Relaxed structures from a DFT study of interstitial H in amorphous In-Ga oxide (In:Ga = 1:5)

They can include metastable forms and reference structures, such as a clean host or a free molecule. Learned potentials proposed many of the starting structures, and made any amorphous part.

A periodic cell (Ga60HIn12O108, charge +1), relaxed in HSE06:
181
Lattice="12.9709 0 0 0 12.9709 0 0 0 12.9709" pbc="T T T"
O 8.386 0.264 0.066
O 5.82 1.728 0.083
O 7.507 8.131 0.135
O 5.805 10.958 0.099
O 6.431 5.579 0.212
Ga 6.522 12.806 0.196
Ga 0.245 3.054 0.342
O 12.848 6.232 0.319
Ga 11.846 7.765 0.319
O 12.765 9.356 0.35
O 9.182 10.641 0.252
Ga 3.965 1.23 0.375
H 7.06 6.314 0.381
O 2.507 7.519 0.398
Ga 9.037 1.975 0.55
Ga 4.633 6.309 0.516
O 0.091 11.833 0.578
O 10.205 5.405 0.681
O 2.906 12.813 0.747
Ga 1.17 0.319 0.787
O 1.698 4.196 0.751
O 7.92 3.382 1.044
O 11.966 3.666 1.544
In 5.91 3.297 1.557
Ga 4.996 10.983 1.749
O 0.429 1.633 1.829
O 3.872 2.292 1.932
Ga 11.896 5.501 1.883
Ga 0.014 10.491 1.946
O 5.524 12.762 1.874
O 4.443 4.88 1.958
O 5.06 7.409 2.042
Ga 9.573 10.684 2.043
O 11.303 7.454 2.091
O 9.893 1.831 2.196
Ga 2.829 3.804 2.18
In 8.971 4.759 2.224
In 2.75 8.253 2.337
In 7.034 8.298 2.315
O 3.479 10.204 2.491
Ga 11.771 2.133 2.613
O 8.296 6.675 2.715
O 11.285 10.712 2.707
O 0.885 9.048 2.826
O 8.943 9.167 2.826
O 6.294 10.189 2.834
O 0.386 6.024 3.035
O 8.719 12.041 3.02
O 0.954 11.719 3.111
O 6.279 2.366 3.337
O 11.447 0.46 3.521
O 10.66 5.265 3.478
Ga 9.85 7.585 3.489
In 4.885 0.896 3.56
Ga 4.841 6.31 3.603
Ga 12.778 7.716 3.572
Ga 9.615 0.589 3.659
O 3.064 6.773 3.707
Ga 2.528 11.099 3.838
O 2.154 3.954 3.915
Ga 7.266 11.279 3.95
O 7.868 4.469 4.022
Ga 0.075 12.937 4.2
O 12.144 2.888 4.303
O 3.554 12.495 4.374
Ga 1.616 5.749 4.506
O 6.286 7.432 4.497
O 11.314 8.361 4.457
O 1.319 1.213 4.586
Ga 7.293 2.918 4.73
O 6.339 12.665 4.742
O 8.743 1.716 4.828
In 11.097 10.357 4.774
Ga 11.36 4.406 4.917
O 5.153 5.044 4.889
Ga 7.585 6.093 4.865
O 3.932 2.073 5.097
Ga 0.895 2.943 5.082
O 9.142 7.065 5.226
O 0.822 7.319 5.162
O 7.799 10.26 5.373
Ga 3.926 3.829 5.521
O 2.153 10.334 5.491
O 12.359 11.83 5.555
Ga 2.85 0.677 5.722
O 0.086 4.817 5.666
O 9.627 12.432 5.757
O 2.682 5.203 6.116
In 6.624 8.83 6.295
Ga 8.182 0.868 6.402
O 6.769 2.251 6.397
Ga 5.732 12.161 6.422
O 10.419 4.259 6.542
Ga 1.388 8.303 6.546
O 5.179 10.386 6.48
O 7.809 5.448 6.629
O 10.263 9.882 6.583
O 3.225 8.213 6.713
O 1.593 2.645 6.841
Ga 9.59 6.081 6.838
O 12.925 9.447 6.8
Ga 3.46 10.042 6.838
O 1.637 12.802 6.788
Ga 8.733 10.981 6.93
Ga 0.812 11.153 6.898
Ga 11.1 12.659 6.924
In 4.163 6.379 7.034
O 11.328 6.813 7
O 4.271 0.07 7.061
O 11.685 1.466 7.053
Ga 12.84 5.806 7.239
Ga 11.351 8.617 7.347
O 7.348 12.43 7.305
O 4.465 3.858 7.377
O 5.887 7.343 7.51
Ga 10.503 2.739 7.634
O 9.05 1.552 7.902
Ga 5.914 2.872 7.936
In 0.596 1.099 8.05
O 0.918 7.163 7.989
O 7.76 9.74 7.97
O 2.17 10.387 8.105
O 12.517 12.022 8.098
In 2.344 4.071 8.169
O 9.9 11.924 8.319
In 7.206 6.103 8.53
O 0.15 4.629 8.614
O 9.186 6.722 8.621
Ga 3.949 0.249 8.876
O 7.123 3.973 8.872
O 3.284 5.853 8.857
O 5.215 1.627 9.186
O 11.136 8.833 9.179
O 2.302 0.873 9.337
Ga 8.904 0.266 9.398
O 10.349 3.161 9.448
Ga 1.991 6.962 9.495
In 11.516 10.902 9.483
Ga 7.686 10.101 9.728
O 3.979 11.577 9.721
Ga 8.525 3.222 9.849
O 12.884 1.798 9.876
Ga 2.392 10.462 9.993
Ga 10.139 7.493 10.103
O 2.284 3.589 10.188
O 2.578 8.504 10.245
O 7.772 1.615 10.33
Ga 12.662 5.063 10.354
O 8.303 11.699 10.435
O 6.595 6.537 10.493
O 0.606 10.762 10.507
O 10.988 5.842 10.642
O 6.077 9.726 10.58
O 10.294 0.469 10.68
O 8.538 8.694 10.661
Ga 1.678 1.871 10.754
Ga 11.306 2.08 10.788
Ga 5.972 1.687 10.932
O 1.093 6.155 10.915
O 5.573 3.632 11.162
O 8.543 4.495 11.207
Ga 3.721 3.84 11.315
Ga 4.962 11.118 11.318
Ga 6.802 4.971 11.422
O 5.695 12.868 11.444
Ga 6.478 8.136 11.478
O 11.031 11.037 11.463
O 12.291 3.794 11.664
O 3.408 2.072 11.817
O 3.283 10.352 11.823
Ga 9.491 12.091 11.872
Ga 10.348 4.602 12.032
Ga 3.262 8.541 11.957
O 10.533 8.025 12.052
Ga 12.744 10.747 12.113
O 0.774 1.533 12.333
O 10.184 2.658 12.254
O 3.512 5.381 12.276
O 4.874 7.784 12.304
Ga 9.035 8.955 12.465
Ga 1.634 5.896 12.737

A periodic cell (Ga60HIn12O108, charge -1), relaxed in r2SCAN:
181
Lattice="12.9709 0 0 0 12.9709 0 0 0 12.9709" pbc="T T T"
O 8.443 0.238 0.041
O 5.865 1.633 0.08
O 7.536 8.249 0.132
O 5.802 10.943 0.092
H 4.308 3.55 0.204
O 9.215 10.662 0.202
Ga 6.562 12.783 0.174
Ga 3.975 1.248 0.347
Ga 0.294 3.061 0.349
O 12.844 6.221 0.331
Ga 11.862 7.767 0.328
O 12.749 9.379 0.346
O 6.311 5.359 0.361
O 2.35 7.667 0.379
Ga 4.702 6.276 0.546
O 0.135 11.851 0.54
Ga 9.069 1.939 0.56
O 10.221 5.426 0.668
Ga 1.258 0.3 0.846
O 1.723 4.226 0.768
O 2.993 12.759 0.767
O 7.967 3.337 1.019
In 5.873 3.417 1.361
O 11.987 3.666 1.546
Ga 4.986 10.995 1.737
O 0.417 1.613 1.821
Ga 11.888 5.502 1.899
Ga 0.018 10.509 1.931
O 5.635 12.723 1.916
O 3.706 2.168 1.99
Ga 9.571 10.699 1.992
O 4.994 7.433 2.077
O 11.301 7.479 2.104
O 9.907 1.782 2.213
Ga 2.821 3.78 2.224
In 8.895 4.817 2.154
O 4.324 4.952 2.186
In 7.009 8.28 2.236
In 2.761 8.251 2.33
O 3.464 10.221 2.462
Ga 11.762 2.123 2.609
O 11.282 10.754 2.658
O 8.295 6.715 2.764
O 8.935 9.201 2.811
O 6.261 10.155 2.835
O 0.885 9.087 2.856
O 0.987 11.774 3.049
O 8.7 12.044 2.969
O 0.37 6.056 3.062
O 6.188 2.489 3.219
O 11.473 0.447 3.535
In 4.847 0.946 3.478
O 10.624 5.272 3.456
Ga 9.852 7.641 3.496
Ga 4.759 6.282 3.628
Ga 12.766 7.766 3.605
Ga 9.637 0.531 3.705
O 3.015 6.874 3.835
Ga 2.531 11.102 3.815
Ga 7.242 11.286 3.893
O 2.124 3.961 3.972
O 7.855 4.498 4.013
Ga 0.107 12.939 4.199
O 12.099 2.886 4.305
O 3.561 12.502 4.349
Ga 1.586 5.772 4.546
O 6.264 7.433 4.507
O 11.298 8.453 4.467
O 1.316 1.25 4.589
Ga 7.236 2.926 4.621
In 10.949 10.47 4.741
O 6.347 12.704 4.7
O 8.68 1.684 4.803
Ga 7.601 6.136 4.842
Ga 11.299 4.411 4.904
O 3.941 2.078 5.107
Ga 0.841 2.965 5.129
O 5.032 5.144 5.073
O 9.157 7.11 5.243
O 0.732 7.309 5.232
O 7.798 10.278 5.34
O 2.153 10.342 5.467
O 12.415 11.793 5.531
Ga 3.804 3.826 5.551
O 9.753 12.321 5.57
Ga 2.855 0.677 5.703
O 0.019 4.792 5.683
O 2.573 5.205 6.182
O 6.691 2.313 6.321
In 6.643 8.787 6.267
Ga 5.716 12.125 6.34
Ga 8.025 0.953 6.383
O 5.183 10.351 6.407
O 10.34 4.25 6.523
O 7.761 5.531 6.628
Ga 1.378 8.268 6.606
O 10.252 9.865 6.601
O 3.214 8.194 6.728
Ga 3.464 10.022 6.803
O 1.63 12.814 6.77
O 1.583 2.671 6.872
Ga 9.558 6.09 6.86
O 12.947 9.441 6.88
Ga 8.723 10.976 6.905
Ga 0.822 11.152 6.868
Ga 11.115 12.663 6.87
O 4.262 0.015 7.009
O 11.664 1.483 7.029
In 4.192 6.338 6.972
O 11.325 6.772 7.024
O 7.345 12.427 7.229
Ga 12.859 5.767 7.27
Ga 11.353 8.593 7.311
O 4.407 3.821 7.409
Ga 10.448 2.738 7.612
O 5.857 7.388 7.587
O 9.009 1.54 7.836
Ga 5.904 2.897 7.927
O 7.739 9.747 7.946
In 0.583 1.117 8.045
O 0.906 7.135 8.042
O 2.195 10.403 8.085
O 12.516 12.043 8.076
O 9.882 11.958 8.231
In 2.387 4.026 8.313
In 7.164 6.107 8.595
O 9.167 6.705 8.644
O 0.172 4.577 8.652
Ga 3.979 0.247 8.823
O 7.19 3.962 8.771
O 3.328 5.855 8.854
O 5.296 1.558 9.096
O 2.363 0.997 9.216
O 11.142 8.811 9.159
Ga 8.878 0.28 9.369
O 10.33 3.135 9.435
In 11.512 10.886 9.433
Ga 2.044 6.951 9.514
Ga 7.688 10.07 9.716
O 3.988 11.598 9.701
O 12.937 1.738 9.938
Ga 8.489 3.227 9.881
Ga 2.424 10.451 9.973
Ga 10.151 7.479 10.098
O 2.643 8.507 10.23
O 7.765 1.597 10.314
O 2.349 3.635 10.396
Ga 12.688 5.067 10.383
O 8.358 11.667 10.382
O 0.629 10.753 10.467
O 10.316 0.458 10.613
O 10.995 5.818 10.634
O 6.612 6.519 10.598
O 8.587 8.69 10.627
O 6.085 9.697 10.573
Ga 1.808 1.857 10.753
Ga 11.319 2.076 10.764
Ga 5.886 1.661 10.918
O 1.068 6.216 10.92
O 5.643 3.632 11.017
O 8.551 4.499 11.229
Ga 4.987 11.121 11.299
O 11.062 11.033 11.427
O 5.854 12.788 11.356
Ga 6.472 8.13 11.543
O 3.663 1.801 11.578
Ga 3.83 3.809 11.589
Ga 6.811 4.973 11.61
O 12.314 3.777 11.674
O 3.293 10.376 11.799
Ga 9.524 12.097 11.83
Ga 10.351 4.583 12.034
O 10.567 8.019 12.039
Ga 3.267 8.556 11.979
Ga 12.778 10.754 12.082
O 10.214 2.627 12.249
O 3.482 5.578 12.237
O 1.017 1.58 12.393
O 4.887 7.855 12.421
Ga 9.075 8.975 12.427
Ga 1.652 5.952 12.742

A periodic cell (Ga60HIn12O108, charge -1), relaxed in HSE06:
181
Lattice="12.9709 0 0 0 12.9709 0 0 0 12.9709" pbc="T T T"
O 8.432 0.243 0.035
O 5.859 1.637 0.072
O 7.533 8.266 0.12
O 5.797 10.963 0.089
H 4.329 3.553 0.224
O 9.241 10.666 0.203
Ga 6.551 12.794 0.168
O 6.314 5.343 0.346
O 12.847 6.226 0.344
Ga 11.848 7.758 0.336
Ga 3.972 1.256 0.357
Ga 0.289 3.061 0.351
O 2.364 7.662 0.381
O 12.715 9.378 0.356
O 0.144 11.835 0.546
Ga 9.078 1.937 0.566
Ga 4.709 6.256 0.553
O 10.22 5.41 0.67
O 2.973 12.775 0.745
Ga 1.242 0.305 0.817
O 1.719 4.22 0.774
O 7.981 3.324 1.065
In 5.887 3.409 1.357
O 11.989 3.655 1.547
Ga 4.994 10.998 1.738
O 0.407 1.597 1.813
Ga 11.883 5.488 1.903
Ga 0.009 10.507 1.939
O 5.606 12.736 1.904
O 3.7 2.166 1.997
Ga 9.575 10.7 1.997
O 5.015 7.426 2.073
O 11.29 7.46 2.108
O 9.93 1.736 2.201
Ga 2.833 3.785 2.221
In 8.897 4.83 2.161
O 4.333 4.955 2.187
In 7.015 8.277 2.22
In 2.762 8.262 2.322
O 3.477 10.219 2.477
Ga 11.769 2.116 2.616
O 11.278 10.765 2.675
O 8.292 6.719 2.76
O 0.882 9.073 2.834
O 8.932 9.194 2.783
O 6.276 10.154 2.813
O 8.7 12.033 2.978
O 0.353 6.049 3.074
O 0.978 11.754 3.072
O 6.169 2.493 3.223
O 10.623 5.228 3.445
In 4.837 0.951 3.479
Ga 9.851 7.656 3.486
O 11.478 0.459 3.573
Ga 4.76 6.29 3.627
Ga 12.767 7.761 3.599
Ga 9.642 0.516 3.704
O 3.013 6.877 3.805
Ga 2.535 11.106 3.819
Ga 7.242 11.273 3.898
O 2.13 3.967 3.97
O 7.842 4.5 4.012
Ga 0.115 12.939 4.208
O 12.121 2.89 4.306
O 3.55 12.516 4.345
O 11.303 8.473 4.441
Ga 1.589 5.777 4.539
O 6.276 7.434 4.523
O 1.316 1.248 4.612
Ga 7.237 2.921 4.609
O 6.318 12.677 4.683
O 8.66 1.657 4.793
Ga 7.615 6.141 4.841
In 10.985 10.477 4.76
Ga 11.311 4.405 4.902
O 3.934 2.085 5.115
Ga 0.856 2.971 5.132
O 5.012 5.164 5.079
O 9.193 7.078 5.218
O 0.742 7.318 5.22
O 7.783 10.265 5.344
O 2.162 10.354 5.473
O 12.43 11.799 5.548
Ga 3.803 3.834 5.553
O 9.774 12.295 5.573
Ga 2.859 0.676 5.708
O 0.02 4.801 5.684
O 2.57 5.211 6.176
O 6.699 2.329 6.323
In 6.622 8.794 6.277
Ga 5.715 12.121 6.335
Ga 8.019 0.969 6.392
O 5.176 10.351 6.423
O 10.356 4.247 6.523
O 7.784 5.552 6.629
Ga 1.376 8.268 6.6
O 10.253 9.851 6.595
O 3.21 8.194 6.716
Ga 3.459 10.017 6.807
O 1.64 12.82 6.789
O 1.568 2.686 6.888
Ga 9.575 6.094 6.855
O 12.954 9.445 6.877
Ga 8.731 10.971 6.893
Ga 0.833 11.157 6.881
Ga 11.119 12.658 6.88
O 4.27 0.014 7.015
O 11.667 1.473 7.046
In 4.181 6.343 6.971
O 11.333 6.784 7.031
O 7.352 12.429 7.2
Ga 12.86 5.772 7.268
Ga 11.363 8.6 7.323
O 4.398 3.827 7.409
Ga 10.458 2.736 7.612
O 5.859 7.37 7.574
O 9.022 1.536 7.83
Ga 5.893 2.905 7.928
O 7.733 9.76 7.943
O 0.904 7.143 8.036
In 0.588 1.12 8.05
O 2.199 10.397 8.092
O 12.52 12.036 8.085
O 9.889 11.952 8.232
In 2.381 4.038 8.309
In 7.18 6.115 8.584
O 9.175 6.715 8.64
O 0.174 4.604 8.659
Ga 3.969 0.245 8.826
O 7.18 3.973 8.769
O 3.308 5.865 8.838
O 5.278 1.568 9.096
O 2.351 0.977 9.238
O 11.152 8.82 9.165
Ga 8.893 0.28 9.365
O 10.319 3.135 9.43
In 11.527 10.885 9.439
Ga 2.027 6.95 9.514
Ga 7.694 10.075 9.712
O 3.981 11.597 9.707
O 12.928 1.754 9.925
Ga 8.482 3.229 9.87
Ga 2.425 10.443 9.982
Ga 10.152 7.487 10.099
O 2.635 8.496 10.236
O 7.759 1.599 10.285
O 2.358 3.631 10.375
Ga 12.677 5.074 10.388
O 8.359 11.673 10.377
O 0.632 10.736 10.485
O 10.306 0.471 10.62
O 10.986 5.824 10.64
O 6.634 6.523 10.586
O 8.603 8.706 10.622
O 6.098 9.7 10.579
Ga 1.797 1.868 10.753
Ga 11.315 2.084 10.761
Ga 5.896 1.663 10.907
O 1.066 6.209 10.926
O 5.637 3.626 11.018
O 8.541 4.482 11.232
Ga 4.989 11.122 11.295
O 11.069 11.06 11.416
O 5.838 12.799 11.355
Ga 6.47 8.127 11.539
O 3.63 1.827 11.605
Ga 3.827 3.801 11.588
Ga 6.805 4.973 11.593
O 12.302 3.783 11.671
O 3.31 10.354 11.792
Ga 9.518 12.104 11.827
Ga 10.343 4.579 12.034
O 10.557 8.018 12.047
Ga 3.277 8.539 11.974
Ga 12.768 10.744 12.091
O 10.211 2.628 12.249
O 3.476 5.557 12.256
O 0.977 1.582 12.377
O 4.889 7.824 12.405
Ga 9.073 8.986 12.422
Ga 1.649 5.949 12.75

A periodic cell (Ga60HIn12O108, charge -1), relaxed in r2SCAN:
181
Lattice="12.9709 0 0 0 12.9709 0 0 0 12.9709" pbc="T T T"
O 8.398 0.271 0.039
O 5.836 1.758 0.025
O 5.81 10.992 0.079
O 7.499 8.315 0.217
O 9.218 10.671 0.246
Ga 6.527 12.844 0.156
Ga 0.232 3.047 0.296
O 12.842 6.208 0.311
Ga 11.856 7.751 0.34
O 12.796 9.341 0.34
Ga 3.99 1.227 0.364
O 6.255 5.24 0.383
O 2.413 7.546 0.364
Ga 4.689 6.24 0.54
Ga 9.085 1.964 0.552
O 0.091 11.829 0.553
O 1.688 4.168 0.687
O 10.23 5.426 0.654
O 2.912 12.796 0.672
Ga 1.18 0.312 0.757
O 7.994 3.357 1.028
In 5.923 3.372 1.479
O 11.969 3.642 1.522
Ga 4.983 11.027 1.725
O 0.481 1.639 1.813
O 5.458 12.826 1.81
O 3.872 2.301 1.91
Ga 11.85 5.478 1.878
Ga 0.032 10.465 1.931
O 4.229 4.925 2.012
Ga 9.576 10.726 2.028
O 5.035 7.364 2.147
O 11.306 7.492 2.116
O 9.947 1.784 2.173
Ga 2.719 3.734 2.186
In 8.86 4.878 2.158
In 2.764 8.207 2.312
In 7.018 8.341 2.43
O 3.484 10.176 2.432
Ga 11.804 2.11 2.599
O 8.415 6.828 2.558
O 11.307 10.734 2.659
O 6.32 10.298 2.797
O 0.899 9.031 2.851
O 8.728 12.105 2.997
O 0.297 6.007 3.055
O 9.013 9.33 3.072
O 0.985 11.698 3.062
O 6.381 2.3 3.198
O 10.596 5.195 3.433
O 11.476 0.418 3.489
Ga 4.632 6.098 3.525
In 4.88 0.936 3.554
Ga 9.83 7.584 3.551
Ga 12.753 7.722 3.597
Ga 9.649 0.618 3.675
O 2.924 6.722 3.713
O 1.918 3.868 3.841
Ga 2.535 11.034 3.805
O 7.607 4.624 3.933
H 4.603 3.944 4.013
Ga 7.294 11.332 3.953
Ga 0.061 12.836 4.197
O 12.076 2.833 4.32
O 3.589 12.413 4.329
Ga 1.517 5.664 4.513
O 6.653 7.87 4.536
O 11.301 8.357 4.531
O 1.293 1.127 4.573
Ga 7.312 2.966 4.612
In 10.836 10.358 4.685
O 6.372 12.742 4.747
O 8.805 1.829 4.8
Ga 11.3 4.38 4.895
Ga 7.354 6.173 5.015
Ga 0.841 2.854 5.077
O 3.897 1.938 5.159
O 5.355 5.779 5.175
O 9.149 6.907 5.216
O 0.756 7.26 5.212
Ga 3.999 3.767 5.43
O 7.814 10.431 5.446
O 2.139 10.309 5.473
O 12.299 11.731 5.526
Ga 2.835 0.551 5.694
O 0.025 4.776 5.673
O 9.632 12.514 5.703
O 2.717 5.119 6.019
Ga 8.173 0.935 6.35
O 6.769 2.295 6.297
In 6.683 8.886 6.359
Ga 5.758 12.171 6.411
O 10.362 4.238 6.531
O 5.189 10.403 6.473
Ga 1.396 8.258 6.557
O 10.234 9.914 6.601
O 7.731 5.471 6.718
O 3.231 8.216 6.697
O 1.553 2.607 6.831
Ga 3.468 10.049 6.823
O 1.601 12.742 6.77
Ga 9.534 6.04 6.862
In 4.257 6.409 6.924
O 12.94 9.395 6.874
Ga 0.776 11.098 6.875
Ga 11.117 12.658 6.876
O 11.691 1.466 7.037
O 11.286 6.788 7.048
Ga 8.722 11.059 6.989
O 4.238 12.94 7.06
Ga 12.811 5.794 7.229
O 4.521 3.846 7.268
Ga 11.318 8.605 7.297
O 7.347 12.521 7.337
Ga 10.505 2.737 7.631
O 5.889 7.466 7.684
O 9.03 1.587 7.879
Ga 5.953 2.88 7.882
In 0.606 1.076 8.044
O 0.949 7.101 7.992
O 7.774 9.8 8.018
In 2.378 4.079 8.066
O 2.174 10.376 8.096
O 12.509 12.014 8.081
O 9.897 11.967 8.291
O 0.127 4.587 8.583
In 7.149 6.127 8.652
O 9.153 6.709 8.66
O 7.149 3.956 8.836
O 3.359 5.834 8.775
Ga 3.969 0.221 8.867
O 5.234 1.612 9.119
O 11.111 8.824 9.151
O 2.312 0.817 9.346
Ga 8.876 0.287 9.373
O 10.355 3.169 9.448
Ga 2.067 6.917 9.469
In 11.509 10.879 9.455
O 4.005 11.54 9.707
Ga 7.674 10.083 9.783
O 12.901 1.805 9.855
Ga 8.52 3.243 9.852
Ga 2.411 10.427 9.975
O 2.33 3.578 10.107
Ga 10.131 7.494 10.104
O 2.643 8.468 10.223
O 7.781 1.617 10.326
Ga 12.669 5.068 10.313
O 8.306 11.704 10.433
O 0.615 10.72 10.48
O 10.305 0.463 10.639
O 10.999 5.848 10.629
O 6.069 9.689 10.624
Ga 1.707 1.881 10.734
O 6.62 6.512 10.672
O 8.564 8.692 10.681
Ga 11.322 2.073 10.768
Ga 5.965 1.713 10.889
O 1.114 6.141 10.877
O 5.589 3.639 11.051
O 8.551 4.484 11.237
Ga 3.748 3.867 11.268
Ga 4.96 11.113 11.317
O 11.041 11.027 11.444
O 5.693 12.879 11.393
O 12.308 3.801 11.631
Ga 6.818 4.945 11.639
Ga 6.487 8.136 11.611
O 3.405 2.098 11.812
O 3.276 10.335 11.819
Ga 9.51 12.103 11.854
Ga 10.366 4.596 12.02
Ga 3.262 8.516 11.968
O 10.558 8.037 12.06
Ga 12.758 10.728 12.093
O 10.232 2.637 12.245
O 3.502 5.411 12.232
O 0.755 1.513 12.293
O 4.872 7.796 12.43
Ga 9.057 8.964 12.489
Ga 1.633 5.884 12.713

A periodic cell (Ga60HIn12O108, charge -1), relaxed in HSE06:
181
Lattice="12.9709 0 0 0 12.9709 0 0 0 12.9709" pbc="T T T"
O 8.384 0.278 0.034
O 5.821 1.762 0.025
O 5.797 11.012 0.08
O 7.491 8.327 0.207
Ga 6.512 12.855 0.157
Ga 0.234 3.046 0.297
O 12.841 6.211 0.319
Ga 11.834 7.737 0.346
O 9.244 10.677 0.25
Ga 3.976 1.243 0.36
O 6.242 5.205 0.36
O 2.417 7.549 0.36
O 12.749 9.34 0.351
Ga 4.698 6.225 0.541
Ga 9.091 1.963 0.553
O 0.111 11.81 0.559
Ga 1.174 0.311 0.739
O 1.681 4.172 0.7
O 10.227 5.404 0.66
O 2.906 12.81 0.656
O 8.004 3.338 1.078
In 5.93 3.359 1.477
O 11.975 3.624 1.519
Ga 4.987 11.027 1.73
O 0.473 1.617 1.81
O 5.454 12.825 1.816
O 3.865 2.3 1.91
Ga 11.842 5.457 1.879
Ga 0.02 10.458 1.937
O 4.245 4.911 2.017
Ga 9.576 10.72 2.041
O 5.041 7.351 2.141
O 11.289 7.466 2.117
O 9.973 1.736 2.153
Ga 2.727 3.738 2.187
In 8.863 4.873 2.175
In 2.758 8.212 2.3
In 7.016 8.333 2.43
O 3.487 10.169 2.442
Ga 11.811 2.102 2.604
O 8.395 6.807 2.563
O 11.301 10.734 2.686
O 0.89 9.014 2.828
O 6.316 10.289 2.793
O 8.982 9.297 3.003
O 8.728 12.09 3.009
O 0.276 5.99 3.064
O 0.971 11.672 3.087
O 6.345 2.314 3.211
O 10.599 5.134 3.417
O 11.479 0.425 3.524
Ga 4.621 6.093 3.517
Ga 9.815 7.605 3.53
In 4.871 0.932 3.553
Ga 12.747 7.707 3.582
Ga 9.651 0.604 3.666
O 2.911 6.713 3.673
O 1.93 3.871 3.845
Ga 2.535 11.031 3.809
H 4.623 3.96 4.039
O 7.615 4.612 3.951
Ga 7.287 11.322 3.952
Ga 0.072 12.844 4.201
O 12.1 2.834 4.322
O 3.577 12.418 4.32
Ga 1.514 5.668 4.509
O 11.301 8.369 4.498
O 1.3 1.124 4.594
Ga 7.304 2.955 4.612
O 6.704 7.887 4.551
In 10.941 10.362 4.722
O 6.345 12.72 4.735
O 8.783 1.799 4.782
Ga 11.311 4.374 4.894
Ga 7.373 6.178 5.003
Ga 0.857 2.854 5.076
O 3.889 1.933 5.158
O 5.356 5.827 5.162
O 9.187 6.871 5.184
O 0.766 7.273 5.191
Ga 3.979 3.757 5.436
O 7.804 10.435 5.448
O 2.147 10.32 5.483
O 12.324 11.756 5.551
Ga 2.845 0.538 5.698
O 0.022 4.795 5.675
O 9.644 12.513 5.729
O 2.72 5.126 6.013
O 6.784 2.299 6.306
Ga 8.185 0.935 6.355
In 6.68 8.895 6.366
Ga 5.764 12.162 6.409
O 10.377 4.241 6.534
Ga 1.389 8.262 6.545
O 5.187 10.398 6.491
O 10.243 9.909 6.593
O 7.748 5.508 6.718
O 3.221 8.214 6.683
O 1.539 2.633 6.84
Ga 3.468 10.039 6.825
O 1.614 12.754 6.794
Ga 9.548 6.052 6.852
In 4.256 6.418 6.909
O 12.94 9.409 6.858
Ga 0.793 11.108 6.901
Ga 11.121 12.666 6.899
Ga 8.735 11.062 6.974
O 11.696 1.468 7.06
O 11.29 6.807 7.055
O 4.247 12.932 7.061
Ga 12.805 5.801 7.232
O 4.514 3.842 7.265
Ga 11.327 8.618 7.324
O 7.353 12.521 7.32
Ga 10.509 2.743 7.635
O 5.89 7.46 7.673
O 9.045 1.582 7.877
Ga 5.951 2.886 7.88
In 0.612 1.092 8.046
O 0.937 7.118 7.983
O 7.78 9.812 8.013
In 2.381 4.09 8.064
O 2.182 10.369 8.104
O 12.515 12.014 8.096
O 9.908 11.962 8.301
O 0.13 4.615 8.595
In 7.164 6.143 8.64
O 3.338 5.85 8.747
O 9.162 6.723 8.659
O 7.149 3.97 8.825
Ga 3.96 0.222 8.862
O 5.231 1.611 9.109
O 11.119 8.84 9.167
O 2.312 0.835 9.344
Ga 8.888 0.289 9.375
O 10.345 3.171 9.447
Ga 2.049 6.919 9.46
In 11.517 10.89 9.467
O 3.987 11.553 9.721
Ga 8.512 3.247 9.845
Ga 7.678 10.091 9.778
O 12.897 1.807 9.855
Ga 2.41 10.418 9.986
O 2.342 3.58 10.092
Ga 10.128 7.504 10.111
O 2.635 8.458 10.224
O 7.774 1.621 10.303
Ga 12.66 5.076 10.323
O 8.31 11.709 10.43
O 0.617 10.707 10.498
O 10.99 5.852 10.639
O 6.079 9.698 10.628
O 10.295 0.478 10.65
Ga 1.702 1.893 10.729
O 6.638 6.517 10.659
O 8.571 8.709 10.679
Ga 11.318 2.083 10.766
Ga 5.964 1.71 10.871
O 1.113 6.139 10.879
O 5.58 3.633 11.032
O 8.536 4.469 11.241
Ga 3.744 3.869 11.267
Ga 4.959 11.118 11.316
O 11.05 11.058 11.441
O 5.687 12.889 11.395
O 12.304 3.801 11.629
Ga 6.804 4.943 11.614
Ga 6.487 8.137 11.604
O 3.385 2.115 11.819
O 3.29 10.313 11.811
Ga 9.502 12.11 11.856
Ga 10.353 4.593 12.02
Ga 3.272 8.498 11.958
O 10.538 8.033 12.069
Ga 12.749 10.718 12.102
O 10.225 2.643 12.241
O 3.494 5.399 12.246
O 0.751 1.521 12.29
O 4.875 7.766 12.41
Ga 9.048 8.978 12.491
Ga 1.629 5.887 12.718
